Relaxed structures from a DFT study of an O vacancy near the interface of amorphous Al2O3 on β-Ga2O3(-201)

They can include metastable forms and reference structures, such as a clean host or a free molecule. Learned potentials proposed many of the starting structures, and made any amorphous part.

A periodic cell (Al48Ga60O161), relaxed in HSE06:
269
Lattice="10.5862 0 0 0.3246 10.5813 0 0 0 25.3893" pbc="T T T"
Al 0.465 9.945 0.024
Ga 5.973 8.692 0.107
Ga 3.675 6.669 0.211
Ga 9.878 2.263 0.347
Ga 7.84 0.151 0.423
Ga 1.687 4.248 0.424
O 3.373 4.865 0.814
O 5.447 6.953 0.769
O 7.606 9.086 1.023
O 0.99 2.68 1.068
O 0.399 5.525 1.065
O 4.764 9.963 1.1
O 9.599 0.474 1.172
O 3.882 1.914 1.244
O 6.203 4.023 1.169
O 8.392 6.139 1.166
O 6.656 1.44 1.265
O 2.613 7.698 1.29
O 10.489 8.5 1.315
O 1.849 10.434 1.318
O 8.809 3.389 1.411
Ga 6.448 5.897 2.011
Ga 4.335 3.772 2.082
Ga 2.074 1.611 2.228
Ga 1.039 7.195 2.246
Ga 8.689 8.034 2.182
Ga 3.215 9.284 2.162
Ga 5.067 0.801 2.42
Ga 7.268 2.907 2.489
Ga 9.375 4.953 2.476
Ga 10.845 10.115 2.625
O 4.932 5.324 3.115
O 7.114 7.372 3.14
O 2.758 3.222 3.154
O 3.315 0.392 3.299
O 5.504 2.53 3.339
O 9.893 6.721 3.262
O 7.668 4.642 3.365
O 2.072 6.037 3.43
O 4.288 8.193 3.418
O 1.483 8.839 3.412
O 9.252 9.461 3.444
O 0.621 1.088 3.476
O 6.455 10.261 3.509
O 8.325 1.771 3.603
O 10.521 3.933 3.566
Ga 3.782 6.504 3.957
Ga 5.986 8.542 4.013
Ga 1.656 4.365 4.068
Ga 7.792 0.108 4.158
Ga 10.008 2.271 4.152
Ga 9.761 6.88 5.135
Ga 3.199 0.519 5.158
Ga 5.383 2.645 5.199
Ga 7.567 4.766 5.215
Ga 1.386 8.953 5.253
O 4.9 0.957 5.715
O 9.272 5.205 5.726
O 0.856 7.277 5.739
O 3.072 9.43 5.747
O 7.08 3.08 5.751
O 1.502 4.484 5.934
O 3.675 6.602 5.865
O 5.87 8.704 5.897
O 7.692 0.255 5.998
O 2.07 1.708 5.976
O 9.878 2.388 6
O 4.234 3.836 5.955
O 6.419 5.956 5.96
O 8.618 8.051 5.958
O 10.801 10.162 5.994
Ga 4.857 5.382 6.949
Ga 4.103 8.35 6.942
Ga 0.508 1.134 6.991
Ga 8.11 2.027 7.018
Ga 2.684 3.251 6.978
Ga 10.293 4.143 6.991
Ga 1.904 6.232 6.959
Ga 7.058 7.489 6.962
Ga 9.237 9.587 6.991
Ga 6.259 10.482 6.976
O 2.526 7.784 7.949
O 9.317 0.78 8.009
O 6.545 1.449 7.999
O 0.92 2.904 7.998
O 8.73 3.577 8.007
O 3.107 5.026 7.99
O 0.349 5.664 7.998
O 5.279 7.127 7.979
O 7.46 9.23 7.994
O 4.715 9.895 7.971
O 1.547 0.062 8.223
O 3.727 2.189 8.213
O 5.897 4.319 8.218
O 8.089 6.423 8.221
O 10.275 8.521 8.226
Ga 3.243 0.506 8.765
Ga 5.406 2.646 8.793
Ga 7.579 4.763 8.807
Ga 9.781 6.848 8.797
Ga 1.385 8.96 8.776
Ga 5.177 7.248 9.848
Ga 9.202 0.904 9.867
Ga 0.795 3.038 9.86
Ga 2.986 5.147 9.862
Ga 7.354 9.356 9.859
O 0.313 1.352 10.406
O 2.496 3.464 10.402
O 4.678 5.581 10.43
O 6.867 7.679 10.421
O 9.044 9.802 10.414
O 3.129 0.63 10.626
O 8.046 2.103 10.641
O 10.223 4.23 10.639
O 4.013 8.431 10.626
O 1.263 9.083 10.636
O 6.195 10.562 10.619
O 5.302 2.764 10.656
O 7.479 4.886 10.674
O 1.835 6.331 10.673
O 9.674 6.982 10.663
Ga 1.356 0.275 11.631
Ga 6.485 1.522 11.648
Ga 4.645 9.978 11.626
Ga 3.535 2.406 11.664
Ga 8.67 3.651 11.661
Ga 5.702 4.525 11.711
Ga 0.261 5.759 11.689
Ga 7.893 6.626 11.715
Ga 2.459 7.868 11.666
Ga 10.087 8.731 11.67
O 1.982 1.81 12.63
O 10.701 10.29 12.622
O 4.734 1.169 12.716
O 6.93 3.295 12.739
O 4.125 3.959 12.656
O 6.321 6.068 12.696
O 8.523 8.176 12.658
O 2.876 9.608 12.67
O 7.521 0.446 12.844
O 9.713 2.578 12.841
O 9.118 5.411 12.779
O 0.683 7.534 12.788
O 5.682 8.91 12.838
O 1.298 4.674 12.857
O 3.464 6.843 12.954
Ga 9.217 0.901 13.356
Ga 0.822 2.997 13.395
Ga 7.365 9.351 13.416
Ga 2.966 5.148 13.455
Ga 5.162 7.27 13.465
Al 2.791 9.727 14.44
Al 4.669 1.203 14.52
Al 6.884 3.375 14.536
Al 9.14 5.483 14.604
Al 0.559 7.637 14.604
O 4.449 10.147 14.943
O 6.296 1.755 15.005
O 1.293 0.237 15.146
O 8.539 3.864 15.09
O 0.189 5.969 15.118
O 9.081 0.983 15.193
O 0.734 2.9 15.221
O 5.667 4.527 15.202
O 2.16 8.233 15.16
O 2.877 5.036 15.261
O 8.016 6.667 15.319
O 5.346 7.37 15.309
O 7.264 9.489 15.256
O 3.521 2.297 15.351
O 9.984 8.752 15.399
Al 6.435 6.061 15.915
Al 1.853 1.704 16.008
Al 7.305 0.666 16.118
Al 4.056 3.886 16.093
Al 9.642 2.721 16.222
Al 5.568 9.047 16.165
Al 10.494 10.35 16.177
Al 8.459 8.295 16.43
Al 1.367 5.15 16.451
Al 2.337 8.306 16.964
O 5.641 0.121 17.066
O 0.107 1.365 17.125
O 7.965 2.236 17.103
O 10.488 4.165 17.186
O 8.723 10.198 17.233
O 1.502 6.781 17.345
O 6.754 8.083 17.339
O 3.948 9.038 17.252
O 2.66 4.167 17.425
O 6.915 5.252 17.398
O 2.6 1.02 17.543
O 1.036 9.45 17.453
O 5.091 3.497 17.638
O 9.308 7.192 17.703
Al 4.085 0.123 17.906
Al 6.956 3.417 18.101
Al 1.074 0.418 18.285
Al 8.195 5.954 18.359
Al 3.829 4.108 18.716
Al 0.325 7.421 18.686
Al 7.793 0.564 18.809
Al 10.212 4.114 18.916
O 8.461 4.268 18.973
Al 6.632 8.284 19.11
O 6.612 1.944 19.207
O 4.157 5.563 19.632
O 10.699 5.752 19.556
O 2.111 7.91 19.627
O 4.35 0.428 19.663
O 7.487 6.823 19.721
O 4.925 8.336 19.707
O 7.543 9.652 19.698
O 9.137 0.696 19.889
O 0.449 2.882 19.864
O 10.303 8.59 19.916
O 1.16 0.177 19.955
O 3.478 2.933 19.998
Al 3.611 7.162 20.115
Al 5.162 2.034 20.258
Al 1.925 3.077 20.818
Al 1.228 9.103 20.841
Al 4.397 9.69 20.788
Al 10.521 1.279 20.902
Al 9.056 9.614 20.856
Al 5.093 5.245 21.295
Al 0.324 5.825 21.302
Al 7.995 6.501 21.391
O 1.664 4.666 21.662
O 9.244 5.24 21.839
O 4.116 6.835 21.786
O 2.907 9.42 21.767
O 8.653 8.039 21.915
O 10.595 10.245 21.915
O 5.429 1.521 21.962
O 1.564 1.832 21.953
O 0.903 7.324 22.001
O 6.428 6.242 22.089
O 5.53 9.334 22.081
O 9.489 2.212 22.244
O 8.141 10.543 22.326
Al 6.157 0.077 22.743
O 4.294 4.391 22.735
Al 5.6 3.141 22.808
Al 5.481 7.64 22.811
Al 8.888 3.74 22.904
Al 9.262 0.647 23.213
Al 2.655 4.774 23.152
O 7.192 3.698 23.51
Al 3.104 9.414 23.554
Al 1.733 1.73 23.674
Al 0.975 7.376 23.731
Al 8.625 8.308 23.659
O 6.916 7.985 23.978
O 3.051 0.538 24.097
O 2.061 3.421 24.136
O 2.195 6.139 24.207
O 9.861 7.05 24.238
O 4.265 8.16 24.177
O 1.528 8.954 24.263
O 0.238 1.032 24.358
O 5.271 2.417 24.429
O 9.746 4.155 24.414
O 9.419 9.732 24.402
O 6.186 10.506 24.494
O 8.261 1.67 24.685
Al 4.483 0.965 25.154
Al 6.826 2.87 25.171
Al 9.583 5.668 25.296

A periodic cell (Al96Ga120O323, charge +2), relaxed in HSE06:
539
Lattice="10.9108 10.5813 0 -10.2616 10.5813 0 0 0 25.3893" pbc="T T T"
Al 0.463 9.945 0.021
Al 0.798 20.54 0.032
Ga -4.613 8.676 0.105
Ga 5.977 8.728 0.145
Ga 3.996 17.24 0.228
Ga -0.697 2.279 0.345
Ga 3.692 6.675 0.252
Ga 1.716 4.249 0.434
Ga -2.426 10.728 0.415
Ga 8.175 10.76 0.422
Ga -0.389 12.827 0.368
Ga 2.007 14.826 0.453
O 3.406 4.862 0.796
O -5.138 6.944 0.755
O 5.464 6.963 0.759
O 3.695 15.443 0.816
O 1.015 2.679 1.038
O 0.445 5.543 1.034
O -2.981 9.081 1.005
O 7.626 9.104 1.017
O -5.81 9.967 1.092
O 4.771 9.976 1.109
O 1.301 13.257 1.073
O 0.715 16.105 1.061
O -2.166 6.15 1.153
O -0.672 11.052 1.164
O 9.937 11.074 1.165
O 4.214 12.51 1.238
O -4.062 14.614 1.197
O 6.537 14.62 1.16
O -1.874 16.725 1.171
O 2.612 7.714 1.278
O -0.094 8.507 1.301
O -8.726 10.441 1.32
O 1.845 10.44 1.312
O -3.594 12.024 1.285
O 6.988 12.04 1.251
O -6.384 12.483 1.283
O 2.938 18.287 1.289
O 0.23 19.093 1.316
O -1.769 3.41 1.393
O -1.501 13.965 1.379
Ga -4.144 5.893 2.016
Ga -3.808 16.491 2.029
Ga -5.92 14.361 2.112
Ga 4.66 14.353 2.088
Ga 1.042 7.202 2.247
Ga -1.895 8.031 2.172
Ga -7.376 9.284 2.182
Ga 3.214 9.297 2.172
Ga -8.183 12.198 2.239
Ga 2.397 12.194 2.235
Ga -1.567 18.634 2.195
Ga 1.364 17.79 2.257
Ga 5.393 11.392 2.42
Ga -1.219 4.964 2.48
Ga -5.197 11.388 2.467
Ga -2.992 13.492 2.544
Ga 7.597 13.496 2.477
Ga -0.892 15.543 2.476
Ga 0.259 10.115 2.624
Ga 0.587 20.709 2.631
O 2.755 3.24 3.149
O 4.932 5.341 3.118
O -3.472 7.372 3.125
O 7.114 7.389 3.137
O 3.072 13.81 3.145
O 5.252 15.907 3.11
O -0.685 6.724 3.254
O -6.943 10.964 3.316
O 3.638 10.982 3.297
O 5.83 13.118 3.331
O -0.369 17.311 3.261
O -2.921 4.649 3.358
O 2.083 6.044 3.419
O -6.291 8.189 3.41
O 4.293 8.198 3.41
O 1.488 8.842 3.407
O -1.333 9.458 3.431
O 9.257 9.478 3.442
O -4.755 13.116 3.363
O -2.588 15.228 3.378
O 2.396 16.62 3.423
O 1.813 19.429 3.413
O 0.625 1.104 3.469
O -0.06 3.939 3.547
O -4.12 10.253 3.509
O 6.462 10.269 3.501
O 0.943 11.669 3.472
O 0.253 14.51 3.546
O -1.924 12.345 3.61
O 8.657 12.362 3.589
Ga 3.783 6.517 3.973
Ga -4.595 8.535 4.018
Ga 5.986 8.556 4.02
Ga 4.104 17.085 3.962
Ga 1.654 4.38 4.073
Ga 1.973 14.951 4.068
Ga -0.576 2.284 4.152
Ga -2.46 10.681 4.168
Ga 8.118 10.704 4.16
Ga -0.245 12.853 4.166
Ga -0.822 6.881 5.135
Ga -0.498 17.462 5.141
Ga -3.018 4.766 5.214
Ga -7.059 11.095 5.178
Ga 3.525 11.102 5.162
Ga -4.875 13.227 5.231
Ga 5.711 13.228 5.197
Ga -2.689 15.351 5.234
Ga 1.387 8.956 5.254
Ga 1.713 19.534 5.26
O -1.31 5.203 5.714
O 0.861 7.276 5.731
O -7.509 9.422 5.749
O 3.076 9.428 5.741
O -5.354 11.532 5.718
O 5.228 11.537 5.707
O 7.409 13.659 5.742
O -0.98 15.784 5.725
O 1.186 17.855 5.735
O -3.173 13.66 5.754
O 1.503 4.487 5.934
O 3.675 6.606 5.871
O -4.713 8.702 5.897
O 5.87 8.707 5.899
O 4.558 14.417 5.947
O 1.824 15.064 5.93
O 4 17.182 5.863
O -0.704 2.391 5.997
O -4.167 5.957 5.951
O -1.967 8.053 5.951
O 0.214 10.165 5.991
O -2.566 10.836 6.004
O 8.019 10.839 5.997
O -8.189 12.291 5.978
O 2.393 12.291 5.972
O -0.38 12.972 6.007
O -6.029 14.422 5.962
O -3.843 16.539 5.963
O -1.644 18.633 5.956
O 0.542 20.744 5.991
Ga -6.48 8.347 6.949
Ga 4.102 8.354 6.949
Ga 5.183 15.961 6.944
Ga 0.509 1.134 6.992
Ga 2.682 3.253 6.984
Ga -0.293 4.144 6.991
Ga 4.857 5.386 6.959
Ga 1.902 6.235 6.964
Ga -3.526 7.487 6.959
Ga 7.059 7.491 6.966
Ga -1.347 9.586 6.993
Ga 9.239 9.587 6.99
Ga -4.322 10.479 6.985
Ga 6.26 10.484 6.978
Ga 0.835 11.715 6.995
Ga -2.148 12.608 7.03
Ga 8.435 12.608 7.018
Ga 3.01 13.833 6.975
Ga 0.035 14.724 7
Ga 2.229 16.812 6.961
O 2.524 7.787 7.949
O 2.852 18.363 7.949
O 0.922 2.903 7.998
O -1.856 3.578 8.002
O 3.106 5.027 7.994
O 0.347 5.666 7.995
O -5.304 7.123 7.976
O 5.278 7.127 7.983
O -3.123 9.228 7.995
O 7.461 9.229 7.992
O -5.869 9.894 7.974
O 4.714 9.898 7.97
O -0.942 11.361 8.013
O 9.645 11.359 8.006
O -3.716 12.031 8.005
O 6.87 12.031 7.996
O 1.248 13.485 8.001
O -1.531 14.16 8.014
O 3.433 15.604 7.986
O 0.675 16.246 8.001
O -2.496 6.422 8.215
O -0.311 8.522 8.225
O -8.713 10.642 8.222
O 1.871 10.644 8.224
O -6.533 12.769 8.216
O 4.052 12.771 8.209
O -4.364 14.9 8.223
O 6.223 14.899 8.211
O -2.172 17.003 8.223
O 0.014 19.1 8.224
Ga -3.007 4.762 8.802
Ga -0.806 6.848 8.795
Ga 1.384 8.962 8.777
Ga -7.018 11.085 8.767
Ga 3.568 11.09 8.765
Ga -4.856 13.228 8.801
Ga 5.731 13.228 8.789
Ga -2.683 15.345 8.816
Ga -0.48 17.428 8.8
Ga 1.711 19.539 8.774
Ga -5.403 7.239 9.844
Ga 0.799 3.029 9.859
Ga 2.986 5.139 9.865
Ga 5.178 7.24 9.852
Ga 7.355 9.346 9.857
Ga -3.229 9.351 9.859
Ga -1.058 11.483 9.871
Ga 9.53 11.475 9.864
Ga 1.124 13.617 9.861
Ga 3.315 15.721 9.858
O 0.315 1.343 10.408
O 2.498 3.457 10.411
O 4.677 5.574 10.439
O -3.717 7.675 10.424
O 6.867 7.671 10.428
O -1.543 9.802 10.421
O 9.045 9.792 10.414
O 0.637 11.934 10.415
O 2.824 14.041 10.406
O 5.006 16.156 10.43
O -0.36 4.221 10.637
O -6.568 8.423 10.621
O 4.012 8.422 10.629
O 1.261 9.082 10.637
O -4.385 10.556 10.631
O 6.195 10.553 10.615
O -7.128 11.205 10.629
O 3.454 11.209 10.625
O 8.372 12.674 10.635
O 1.59 19.655 10.635
O -3.102 4.88 10.669
O 1.835 6.323 10.674
O -0.911 6.978 10.661
O -2.211 12.679 10.657
O -4.96 13.341 10.666
O 5.629 13.341 10.653
O -0.035 14.803 10.65
O -2.783 15.461 10.685
O 2.163 16.902 10.669
O -0.59 17.549 10.668
Ga -1.915 3.641 11.649
Ga -5.941 9.969 11.621
Ga 4.645 9.973 11.619
Ga -8.904 10.845 11.629
Ga 1.682 10.853 11.629
Ga 6.811 12.094 11.638
Ga 0.261 5.75 11.682
Ga -2.686 6.618 11.708
Ga 2.458 7.861 11.663
Ga -0.497 8.729 11.667
Ga -3.775 12.098 11.653
Ga -6.726 12.979 11.67
Ga 3.864 12.983 11.664
Ga -1.587 14.229 11.667
Ga -4.564 15.101 11.717
Ga 6.031 15.097 11.705
Ga 0.592 16.334 11.69
Ga -2.37 17.196 11.722
Ga 2.79 18.437 11.653
Ga -0.175 19.301 11.665
O 0.116 10.288 12.631
O -8.275 12.376 12.638
O 2.313 12.384 12.639
O 0.443 20.856 12.622
O -4.255 6.056 12.695
O -2.06 8.169 12.657
O -7.707 9.594 12.666
O 2.876 9.606 12.664
O -5.527 11.747 12.73
O 5.063 11.745 12.712
O 7.262 13.87 12.732
O -6.137 14.53 12.673
O 4.458 14.532 12.66
O -3.944 16.64 12.711
O -1.736 18.744 12.663
O -0.878 2.569 12.835
O -1.46 5.407 12.776
O 0.686 7.532 12.78
O -4.911 8.907 12.845
O 5.675 8.906 12.841
O 7.842 11.017 12.839
O -3.334 13.868 12.751
O -1.152 15.968 12.799
O 1.002 18.095 12.78
O 1.291 4.668 12.864
O -2.743 11.032 12.865
O -0.55 13.166 12.868
O 1.627 15.254 12.865
O 3.455 6.835 12.965
O 3.791 17.418 12.951
Ga 9.541 11.47 13.339
Ga 0.817 2.985 13.382
Ga -3.222 9.346 13.396
Ga 7.364 9.341 13.404
Ga -1.041 11.482 13.36
Ga 1.156 13.576 13.393
Ga 2.958 5.138 13.458
Ga -5.418 7.254 13.451
Ga 5.154 7.266 13.462
Ga 3.299 15.723 13.455
Al -7.796 9.698 14.431
Al 2.793 9.738 14.427
Al -5.602 11.779 14.528
Al 5.006 11.783 14.511
Al -3.392 13.94 14.535
Al 7.222 13.95 14.525
Al -1.432 5.48 14.596
Al 0.566 7.642 14.586
Al -1.13 16.031 14.62
Al 0.869 18.192 14.586
O 4.448 10.151 14.945
O -6.147 10.142 14.964
O -3.975 12.33 15.043
O 6.633 12.333 15.001
O -2.035 3.861 15.09
O 0.199 5.979 15.122
O 2.166 8.242 15.148
O 0.505 16.526 15.126
O 2.472 18.783 15.144
O 0.728 2.862 15.208
O -3.333 9.486 15.242
O 7.265 9.474 15.249
O -8.972 10.777 15.152
O 1.621 10.823 15.151
O 9.406 11.547 15.179
O -1.187 11.587 15.208
O 1.077 13.489 15.23
O -1.747 14.41 15.155
O -4.603 15.095 15.218
O 6.006 15.096 15.21
O 2.861 5.014 15.273
O -2.554 6.662 15.32
O -5.23 7.35 15.298
O 5.338 7.365 15.313
O 3.211 15.615 15.266
O -2.248 17.225 15.33
O -0.594 8.754 15.381
O -6.744 12.87 15.388
O 3.866 12.88 15.352
O -0.282 19.311 15.391
Al -4.134 6.05 15.912
Al -3.835 16.64 15.907
Al -8.427 12.249 15.998
Al 2.206 12.288 15.996
Al -5.008 9.01 16.143
Al -2.962 11.194 16.098
Al 7.642 11.235 16.097
Al -6.211 14.471 16.097
Al 4.397 14.47 16.092
Al -0.931 2.71 16.203
Al 5.566 9.05 16.157
Al -0.097 10.342 16.18
Al 10.488 10.329 16.159
Al -0.583 13.274 16.218
Al -2.108 8.283 16.416
Al 8.454 8.293 16.415
Al 1.685 15.711 16.442
Al 1.369 5.185 16.455
Al 2.344 8.328 16.942
Al 2.64 18.851 16.936
O 0.109 1.343 17.116
O -4.628 10.67 17.098
O 5.979 10.7 17.056
O 0.423 11.941 17.131
O 8.317 12.804 17.097
O -0.061 4.159 17.173
O -6.653 8.975 17.228
O -1.844 10.159 17.205
O 8.733 10.188 17.219
O -2.334 12.694 17.238
O 0.202 14.731 17.196
O 1.521 6.806 17.348
O -3.818 8.067 17.32
O 6.752 8.081 17.341
O 3.955 9.046 17.263
O -3.652 5.243 17.399
O 2.972 14.735 17.424
O -3.358 15.837 17.405
O 1.817 17.337 17.357
O 2.687 4.252 17.492
O 1.037 9.45 17.457
O -7.676 11.575 17.546
O 2.931 11.609 17.537
O 1.345 19.993 17.46
O -1.26 7.192 17.695
O -5.161 14.111 17.656
O 5.421 14.094 17.659
O -0.966 17.784 17.709
Al -6.224 10.622 17.848
Al 4.428 10.729 17.902
Al -3.31 14.014 18.075
Al 7.31 13.994 18.08
Al -9.213 10.968 18.284
Al 1.408 11.005 18.274
Al -2.373 5.956 18.354
Al -2.077 16.555 18.359
Al 3.874 4.165 18.729
Al 0.325 7.456 18.671
Al -2.445 11.239 18.739
Al 4.132 14.677 18.713
Al 0.637 18.022 18.677
Al 8.142 11.175 18.78
Al -0.337 4.124 18.9
Al -0.067 14.707 18.925
O -2.089 4.272 18.965
O -1.832 14.858 18.989
Al -3.927 8.312 19.083
Al 6.647 8.326 19.1
O 6.96 12.529 19.176
O -3.731 12.667 19.321
O 0.147 5.766 19.542
O 2.098 7.939 19.619
O -6.002 10.902 19.64
O 4.703 11.055 19.647
O 0.41 16.349 19.561
O 2.441 18.497 19.634
O 4.279 5.585 19.75
O -3.074 6.851 19.707
O -5.645 8.299 19.674
O 4.94 8.381 19.726
O -3.062 9.73 19.651
O 7.567 9.681 19.688
O 4.497 16.116 19.655
O -2.804 17.413 19.73
O 0.527 2.897 19.84
O -0.289 8.623 19.907
O 1.477 10.789 19.948
O -1.137 11.335 19.868
O 9.494 11.303 19.862
O 0.773 13.495 19.876
O 0.037 19.18 19.925
O -9.084 10.757 19.957
O 3.807 13.528 20.01
Al 3.606 7.269 20.092
O -6.619 13.571 20.062
Al 3.935 17.718 20.064
Al -5.216 12.375 20.187
Al 5.548 12.679 20.278
Al 1.985 3.079 20.805
Al 1.215 9.152 20.839
Al -6.243 9.581 20.783
Al -1.547 9.667 20.823
Al 4.424 9.78 20.803
Al 2.259 13.675 20.825
Al -0.039 1.29 20.889
Al 9.062 9.659 20.851
Al 0.255 11.9 20.892
Al 1.544 19.679 20.859
O 6.144 14.326 20.979
Al 0.342 5.841 21.284
Al 5.366 15.902 21.335
Al 0.643 16.417 21.305
Al 4.934 5.582 21.429
Al -2.582 6.531 21.38
Al -2.257 17.135 21.392
O 1.733 4.686 21.624
O 1.987 15.268 21.672
O -1.325 5.267 21.825
O -6.473 6.907 21.76
O 4.038 7.003 21.838
O -7.705 9.419 21.792
O 2.922 9.48 21.76
O -1.053 15.846 21.834
O 1.642 1.845 21.944
O -1.945 8.08 21.904
O -0.006 10.279 21.896
O -4.826 12.23 21.931
O -1.631 18.664 21.929
O 0.343 20.85 21.909
O 0.922 7.333 21.988
O 5.717 12.091 21.975
O 1.879 12.434 21.958
O 1.208 17.92 22.007
O -4.164 6.271 22.058
O 6.399 6.265 22.075
O -5.059 9.382 22.053
O 5.576 9.379 22.069
O -1.046 2.242 22.226
O -0.782 12.822 22.237
O -2.458 10.612 22.286
O 8.16 10.604 22.311
O 4.365 4.326 22.53
Al -4.104 10.691 22.729
Al -5.088 7.675 22.806
Al 6.506 10.714 22.753
Al 5.94 13.753 22.764
O 4.618 15.03 22.768
Al -1.677 3.759 22.893
Al 5.516 7.776 22.875
Al -1.389 14.335 22.902
Al -4.72 13.648 23.013
Al 2.679 4.753 23.131
Al -1.004 11.25 23.202
Al 9.608 11.26 23.21
Al 2.973 15.363 23.174
O -3.126 14.269 23.431
O -3.373 3.721 23.488
Al -7.481 9.417 23.572
Al 3.102 9.459 23.557
Al 1.76 1.726 23.675
Al 1.01 7.376 23.718
Al -1.943 8.305 23.656
Al 2.047 12.331 23.68
Al 1.306 17.971 23.739
Al -1.616 18.913 23.681
O -3.661 8.004 23.961
O 6.936 7.997 23.996
O 2.157 3.414 24.125
O -7.187 11.123 24.104
O 3.374 11.155 24.105
O 2.362 14.021 24.149
O 2.277 6.145 24.155
O -0.695 7.056 24.221
O -6.295 8.186 24.169
O 4.289 8.232 24.189
O 1.532 8.965 24.249
O 2.536 16.747 24.207
O -0.396 17.651 24.243
O 0.26 1.048 24.345
O 1.856 19.547 24.272
O -0.798 4.171 24.392
O -1.179 9.75 24.38
O 9.431 9.761 24.396
O 0.55 11.625 24.352
O 5.614 13.028 24.405
O -0.572 14.77 24.404
O -4.394 10.539 24.471
O 6.199 10.526 24.498
O -5.008 13.004 24.564
O -2.014 12.27 24.678
O 8.607 12.277 24.671
Al 4.822 11.588 25.143
Al 7.163 13.485 25.15
Al -5.788 11.49 25.227
Al -0.972 5.676 25.291
Al -3.396 13.432 25.282
Al -0.685 16.27 25.301
